Relaxed structures from a DFT study of HCl adsorbed on Si-terminated TaSi2(10-12)

They can include metastable forms and reference structures, such as a clean host or a free molecule. Learned potentials proposed many of the starting structures, and made any amorphous part.

A slab (ClHSi60Ta27), relaxed in rev-vdW-DF2 with the first 45 atoms held:
89
Lattice="14.3049 0 0 -4.6427 10.6756 0 0 0 22.5" pbc="T T F"
Si 10.787 1.638 6
Si 6.519 2.264 6.038
Si -0.298 5.197 6
Si 9.74 5.822 6.038
Si 2.923 8.755 6
Si -1.344 9.381 6.038
Si 13.721 0.529 6.488
Si 2.636 4.087 6.488
Si 5.857 7.646 6.488
Ta 8.317 0.564 6.88
Si 4.068 1.101 6.86
Ta 11.538 4.123 6.88
Si 7.289 4.66 6.86
Ta 0.454 7.681 6.88
Si 10.509 8.218 6.86
Ta 0.257 3.004 7.31
Ta 3.478 6.563 7.31
Ta 6.698 10.121 7.31
Ta 1.67 0.107 7.74
Ta 4.891 3.665 7.74
Ta 8.112 7.224 7.74
Si 9.069 3.049 7.759
Si -2.015 6.607 7.759
Si 1.205 10.166 7.759
Si 12.182 1.921 8.132
Si 1.098 5.48 8.132
Si 4.319 9.038 8.132
Si 6.761 2.045 8.581
Si 2.493 2.671 8.62
Si 9.981 5.604 8.581
Si 5.714 6.229 8.62
Si -1.103 9.162 8.581
Si 8.935 9.788 8.62
Si 9.695 0.936 9.069
Si -1.389 4.494 9.069
Si 1.831 8.053 9.069
Si 0.042 1.508 9.442
Si 3.263 5.067 9.442
Si 6.483 8.625 9.442
Ta 4.291 0.971 9.461
Ta 7.512 4.53 9.461
Ta 10.733 8.088 9.461
Ta 10.536 3.411 9.891
Ta -0.548 6.97 9.891
Ta 2.672 10.528 9.891
Ta 11.949 0.515 10.302
Si 5.046 3.441 10.312
Ta 0.865 4.073 10.302
Si 8.268 7.002 10.312
Ta 4.086 7.632 10.298
Si -2.817 10.559 10.313
Si 8.18 2.326 10.698
Si 11.4 5.884 10.698
Si 0.315 9.442 10.697
Si 12.777 3.084 11.175
Si 1.692 6.641 11.174
Si 4.914 10.2 11.175
Si 2.701 2.46 11.26
Si 5.922 6.018 11.26
Si 9.142 9.577 11.26
Si 5.65 1.36 11.711
Si 8.866 4.92 11.72
Si -2.214 8.477 11.714
Ta 0.288 1.412 12.023
Ta 3.509 4.971 12.02
Ta 6.727 8.527 12.024
Si 10.405 1.926 12.209
Si -0.679 5.485 12.213
Si 2.539 9.044 12.209
Ta 3.325 0.231 12.387
Ta 6.546 3.789 12.386
Ta 9.767 7.348 12.387
Ta 7.914 0.914 12.84
Ta 11.134 4.474 12.84
Ta 0.051 8.033 12.841
Si 12.21 0.266 12.944
Si 1.128 3.831 12.945
Si 4.338 7.385 12.937
Si 4.158 2.668 13.239
Si 7.374 6.229 13.24
Si -3.708 9.785 13.239
Si 12.765 2.646 13.577
Si 8.87 3.308 13.621
Si 1.7 6.219 13.58
Si -2.218 6.874 13.62
Si 4.901 9.762 13.579
Si 1.002 10.433 13.621
H 5.815 5.38 15.221
Cl 5.053 5.569 16.274

A slab (ClHSi60Ta27), relaxed in rev-vdW-DF2 with the first 45 atoms held:
89
Lattice="14.3049 0 0 -4.6427 10.6756 0 0 0 22.5" pbc="T T F"
Si 10.787 1.638 6
Si 6.519 2.264 6.038
Si -0.298 5.197 6
Si 9.74 5.822 6.038
Si 2.923 8.755 6
Si -1.344 9.381 6.038
Si 13.721 0.529 6.488
Si 2.636 4.087 6.488
Si 5.857 7.646 6.488
Ta 8.317 0.564 6.88
Si 4.068 1.101 6.86
Ta 11.538 4.123 6.88
Si 7.289 4.66 6.86
Ta 0.454 7.681 6.88
Si 10.509 8.218 6.86
Ta 0.257 3.004 7.31
Ta 3.478 6.563 7.31
Ta 6.698 10.121 7.31
Ta 1.67 0.107 7.74
Ta 4.891 3.665 7.74
Ta 8.112 7.224 7.74
Si 9.069 3.049 7.759
Si -2.015 6.607 7.759
Si 1.205 10.166 7.759
Si 12.182 1.921 8.132
Si 1.098 5.48 8.132
Si 4.319 9.038 8.132
Si 6.761 2.045 8.581
Si 2.493 2.671 8.62
Si 9.981 5.604 8.581
Si 5.714 6.229 8.62
Si -1.103 9.162 8.581
Si 8.935 9.788 8.62
Si 9.695 0.936 9.069
Si -1.389 4.494 9.069
Si 1.831 8.053 9.069
Si 0.042 1.508 9.442
Si 3.263 5.067 9.442
Si 6.483 8.625 9.442
Ta 4.291 0.971 9.461
Ta 7.512 4.53 9.461
Ta 10.733 8.088 9.461
Ta 10.536 3.411 9.891
Ta -0.548 6.97 9.891
Ta 2.672 10.528 9.891
Ta 11.949 0.515 10.298
Si 5.046 3.442 10.313
Ta 0.865 4.073 10.302
Si 8.267 7 10.312
Ta 4.086 7.632 10.302
Si -2.816 10.56 10.312
Si 8.179 2.325 10.697
Si 11.4 5.885 10.698
Si 0.316 9.443 10.698
Si 12.777 3.083 11.175
Si 1.693 6.643 11.175
Si 4.912 10.2 11.174
Si 2.7 2.459 11.26
Si 5.922 6.018 11.259
Si 9.142 9.577 11.26
Si 5.65 1.36 11.714
Si 8.871 4.919 11.712
Si -2.218 8.478 11.72
Ta 0.285 1.41 12.024
Ta 3.509 4.97 12.023
Ta 6.729 8.529 12.02
Si 10.402 1.927 12.209
Si -0.679 5.484 12.209
Si 2.541 9.043 12.213
Ta 3.325 0.231 12.387
Ta 6.546 3.79 12.387
Ta 9.766 7.347 12.387
Ta 7.915 0.916 12.84
Ta 11.134 4.473 12.84
Ta 0.049 8.032 12.84
Si 12.201 0.268 12.937
Si 1.126 3.824 12.944
Si 4.349 7.389 12.945
Si 4.155 2.668 13.239
Si 7.378 6.227 13.239
Si -3.71 9.788 13.239
Si 12.765 2.646 13.579
Si 8.866 3.316 13.621
Si 1.681 6.205 13.578
Si -2.214 6.866 13.621
Si 4.921 9.778 13.58
Si 1.003 10.432 13.62
H 9.052 8.955 15.228
Cl 8.289 9.143 16.279

A slab (ClHSi60Ta27), relaxed in rev-vdW-DF2 with the first 45 atoms held:
89
Lattice="14.3049 0 0 -4.6427 10.6756 0 0 0 22.5" pbc="T T F"
Si 10.787 1.638 6
Si 6.519 2.264 6.038
Si -0.298 5.197 6
Si 9.74 5.822 6.038
Si 2.923 8.755 6
Si -1.344 9.381 6.038
Si 13.721 0.529 6.488
Si 2.636 4.087 6.488
Si 5.857 7.646 6.488
Ta 8.317 0.564 6.88
Si 4.068 1.101 6.86
Ta 11.538 4.123 6.88
Si 7.289 4.66 6.86
Ta 0.454 7.681 6.88
Si 10.509 8.218 6.86
Ta 0.257 3.004 7.31
Ta 3.478 6.563 7.31
Ta 6.698 10.121 7.31
Ta 1.67 0.107 7.74
Ta 4.891 3.665 7.74
Ta 8.112 7.224 7.74
Si 9.069 3.049 7.759
Si -2.015 6.607 7.759
Si 1.205 10.166 7.759
Si 12.182 1.921 8.132
Si 1.098 5.48 8.132
Si 4.319 9.038 8.132
Si 6.761 2.045 8.581
Si 2.493 2.671 8.62
Si 9.981 5.604 8.581
Si 5.714 6.229 8.62
Si -1.103 9.162 8.581
Si 8.935 9.788 8.62
Si 9.695 0.936 9.069
Si -1.389 4.494 9.069
Si 1.831 8.053 9.069
Si 0.042 1.508 9.442
Si 3.263 5.067 9.442
Si 6.483 8.625 9.442
Ta 4.291 0.971 9.461
Ta 7.512 4.53 9.461
Ta 10.733 8.088 9.461
Ta 10.536 3.411 9.891
Ta -0.548 6.97 9.891
Ta 2.672 10.528 9.891
Ta 11.95 0.515 10.302
Si 5.048 3.443 10.312
Ta 0.865 4.073 10.298
Si 8.267 7.001 10.313
Ta 4.086 7.632 10.302
Si -2.817 10.558 10.312
Si 8.179 2.326 10.698
Si 11.4 5.884 10.697
Si 0.316 9.443 10.698
Si 12.776 3.082 11.174
Si 1.693 6.641 11.175
Si 4.914 10.201 11.175
Si 2.701 2.46 11.26
Si 5.921 6.018 11.26
Si 9.143 9.577 11.259
Si 5.645 1.362 11.72
Si 8.87 4.919 11.714
Si -2.213 8.477 11.712
Ta 0.287 1.412 12.02
Ta 3.506 4.968 12.024
Ta 6.73 8.529 12.023
Si 10.405 1.926 12.213
Si -0.682 5.486 12.209
Si 2.541 9.042 12.209
Ta 3.325 0.23 12.387
Ta 6.545 3.789 12.387
Ta 9.766 7.348 12.387
Ta 7.913 0.915 12.84
Ta 11.136 4.474 12.84
Ta 0.05 8.031 12.84
Si 12.213 0.272 12.945
Si 1.117 3.826 12.938
Si 4.347 7.382 12.944
Si 4.152 2.671 13.24
Si 7.376 6.226 13.239
Si -3.707 9.785 13.239
Si 12.785 2.661 13.58
Si 8.866 3.315 13.619
Si 1.681 6.203 13.579
Si -2.219 6.875 13.621
Si 4.902 9.763 13.577
Si 1.007 10.425 13.62
H 2.594 1.819 15.225
Cl 1.831 2.003 16.278
